Relaxed surfaces of Pd2OCl2 (I41/amd)

Miller indices refer to the conventional cell with roughly a = 6.4 Å, c = 9.8 Å. A slab's termination, or an adsorbate's site, needn't be the most stable one. Unless it was free, the lattice is the bulk crystal's, which may come from another functional.

A (110) slab (12 Cl, 6 O and 12 Pd atoms), relaxed in r2SCAN:
30
Lattice="6.6841 0 0 -0.6175 6.6555 0 0 0 27.7882" pbc="T T F"
Cl 4.259 3.734 8.161
Cl 2.133 0.214 8.276
O 6.165 1.708 8.409
Pd 4.26 1.322 8.492
Pd 0.061 0.178 9.441
Pd 6.269 3.378 9.393
Cl 1.64 2.945 10.474
O -0.328 5.078 10.493
Cl 4.688 0.271 10.704
Pd 1.321 4.942 11.62
Pd 4.692 4.921 11.653
Cl 1.485 0.268 12.774
Cl 5.233 2.929 12.787
O 3.005 4.858 12.763
Pd 3.176 3.197 13.88
Pd 2.868 6.525 13.908
O 3.313 1.53 15.025
Cl 1.177 3.595 15.014
Cl 4.924 6.256 15.002
Pd 5.001 1.593 16.136
Pd 1.63 1.614 16.168
Cl 4.379 3.599 17.084
O -0.02 1.75 17.295
Cl 1.332 6.273 17.314
Pd -0.247 3.506 18.347
Pd 6.578 0.05 18.395
Pd 3.951 4.65 19.296
O 5.856 5.036 19.379
Cl 1.824 3.542 19.512
Cl 4.567 0.406 19.627

A (110) slab (12 Cl, 6 O and 12 Pd atoms), relaxed in r2SCAN with the first 10 atoms held:
30
Lattice="6.6841 0 0 -0.6175 6.6555 0 0 0 26.6625" pbc="T T F"
Pd 1.208 4.992 11.643
Pd 4.55 4.992 11.643
Cl 1.317 0.322 12.768
Cl 5.058 3.005 12.768
O 2.879 4.992 12.768
Pd 3.342 0 13.894
Pd 3.033 3.328 13.894
O 3.188 1.664 15.02
Cl 1.009 3.65 15.02
Cl 4.749 6.333 15.02
Cl 4.474 3.82 7.973
Cl 1.284 6.163 7.973
Pd 4.405 1.521 8.319
Pd 1.97 1.807 8.319
O -0.154 1.664 8.362
Pd 0.022 0.006 9.413
Pd 6.353 3.321 9.413
Cl 4.615 0.338 10.542
Cl 1.76 2.99 10.542
O -0.463 4.992 10.516
Pd 1.506 1.656 16.154
Pd 4.87 1.672 16.154
Cl 4.39 3.689 17.187
Cl 1.368 6.294 17.187
O -0.154 1.664 17.297
Pd -0.255 3.42 18.381
Pd 6.013 6.564 18.381
Cl 4.677 0.497 19.329
Cl 1.698 2.831 19.329
O -0.463 4.992 19.341

A (101) slab (12 Cl, 6 O and 12 Pd atoms), relaxed in r2SCAN with the first 10 atoms held:
30
Lattice="6.3678 0 0 -3.1839 5.877 0 0 0 28.999" pbc="T T F"
Cl 1.592 3.414 12.492
O -1.592 3.816 12.752
Pd 4.776 1.916 13.421
Pd 0 4.854 13.421
Pd 3.184 4.854 13.421
O 4.776 0.015 14.09
Cl 1.592 0.418 14.349
Cl 4.776 2.494 15.687
Pd 4.776 0.191 16.097
Cl 1.592 3.765 16.507
Cl 4.776 1.109 7.053
O 1.592 1.43 7.488
Pd 0.023 2.469 8.1
Pd 3.161 2.469 8.1
Pd -1.592 5.486 8.14
O -1.592 3.525 8.724
Cl 1.592 3.933 9.043
Cl 1.592 0.1 10.415
Pd -1.592 3.662 10.739
Cl 4.776 1.356 11.144
Cl -1.592 5.858 17.813
O 4.776 0.36 18.111
Pd -0.005 1.381 18.805
Pd 3.189 1.381 18.805
Pd 1.592 4.342 18.772
O 1.592 2.436 19.43
Cl 4.776 2.78 19.828
Cl 1.592 4.957 21.016
Pd 1.592 2.644 21.402
Cl 1.592 0.471 21.897

A (001) slab (12 Cl, 6 O and 12 Pd atoms), relaxed in r2SCAN with the first 13 atoms held:
30
Lattice="6.3678 0 0 0 6.3678 0 0 0 30.0566" pbc="T T F"
Cl 3.184 4.776 12.08
O 3.184 1.592 12.558
Cl 0 1.592 13.037
Pd 3.184 0 13.793
Pd 3.184 3.184 13.793
Cl 0 4.776 14.55
O 3.184 4.776 15.028
Cl 3.184 1.592 15.507
Pd 1.592 4.776 16.263
Pd 4.776 4.776 16.263
Cl 0 1.592 17.02
O 0 4.776 17.498
Cl 3.184 4.776 17.977
Cl 0 1.592 7.102
Pd 0 3.195 8.857
Pd 0 6.356 8.857
Cl 3.184 1.592 9.586
O 0 1.592 10.117
Cl 0 4.776 10.468
Pd 1.593 1.592 11.325
Pd 4.775 1.592 11.325
Pd 0 0.005 18.736
Pd 0 3.179 18.736
Cl 3.184 1.592 19.351
O 0 1.592 19.978
Cl 0 4.776 20.456
Pd 1.659 1.592 21.155
Pd 4.709 1.592 21.155
O 3.184 1.592 22.258
Cl 0 1.592 22.844

A (112) slab (16 Cl, 8 O and 16 Pd atoms), relaxed in r2SCAN with the first 20 atoms held:
40
Lattice="6.6841 0 0 0 9.0055 0 0 0 26.2494" pbc="T T F"
O 3.496 5.628 10.468
Pd 1.825 6.754 10.468
Pd 5.167 6.754 10.468
O 0.154 7.88 10.468
Cl 4.968 1.126 11.809
Cl 1.626 3.377 11.809
Pd 0.309 0 12.132
Pd 3.651 4.503 12.132
Cl 5.675 5.628 12.454
Cl 2.333 7.88 12.454
O 0.463 1.126 13.795
Pd 2.134 2.251 13.795
Pd 5.476 2.251 13.795
O 3.805 3.377 13.795
Cl 1.935 5.628 15.137
Cl 5.277 7.88 15.137
Pd 0.618 0 15.459
Pd 3.96 4.503 15.459
Cl 2.642 1.126 15.782
Cl 5.984 3.377 15.782
O 6.563 1.224 7.27
O 3.221 3.279 7.27
Pd 4.906 2.225 7.366
Pd 1.564 2.278 7.366
Cl 1.402 5.685 8.397
Cl 4.744 7.824 8.397
Pd 0.023 0.037 8.828
Pd 3.365 4.466 8.828
Cl 2.128 1.023 9.243
Cl 5.47 3.479 9.243
Pd 5.785 6.721 17.145
Pd 2.443 6.787 17.145
O 4.102 5.556 17.167
O 0.76 7.952 17.167
Pd 1.418 0.746 18.314
Pd 4.76 3.756 18.314
Cl 5.993 1.835 18.93
Cl 2.651 2.667 18.93
Cl 6.448 5.29 18.861
Cl 3.106 8.218 18.861
